Relaxed structures from a DFT study of the 180° domain wall on (010) in polar orthorhombic (Pca21) HfO2

They can include metastable forms and reference structures, such as a clean host or a free molecule. Learned potentials proposed many of the starting structures, and made any amorphous part.

The unit cell (HfO2), relaxed in r2SCAN+rVV10:
{"group": "Pca2_1", "cell": {"a": 5.231, "b": 4.942, "c": 5.069}, "sites": [["Hf", "4a", 0.0337, 0.7689, 0.9986], ["O", "4a", 0.1299, 0.5745, 0.6321], ["O", "4a", 0.236, 0.0436, 0.2493]]}

The unit cell (HfO2), relaxed in LDA:
{"group": "Pca2_1", "cell": {"a": 5.182, "b": 4.903, "c": 5.023}, "sites": [["Hf", "4a", 0.0341, 0.7694, 0.9994], ["O", "4a", 0.1296, 0.5753, 0.6326], ["O", "4a", 0.2371, 0.0446, 0.248]]}

The unit cell (HfO2), relaxed in HSE06:
{"group": "Pca2_1", "cell": {"a": 5.245, "b": 4.958, "c": 5.086}, "sites": [["Hf", "4a", 0.0336, 0.7679, 0.9962], ["O", "4a", 0.1331, 0.5708, 0.6361], ["O", "4a", 0.2333, 0.0403, 0.2476]]}

The unit cell (HfO2), relaxed in r2SCAN:
{"group": "Pca2_1", "cell": {"a": 5.246, "b": 4.955, "c": 5.084}, "sites": [["Hf", "4a", 0.0336, 0.7684, 0.9976], ["O", "4a", 0.1315, 0.5723, 0.6341], ["O", "4a", 0.234, 0.0419, 0.2483]]}

The unit cell (HfO2), relaxed in PBEsol:
{"group": "Pca2_1", "cell": {"a": 5.228, "b": 4.942, "c": 5.068}, "sites": [["Hf", "4a", 0.034, 0.7689, 0.9986], ["O", "4a", 0.1306, 0.5738, 0.6335], ["O", "4a", 0.2356, 0.0434, 0.2479]]}
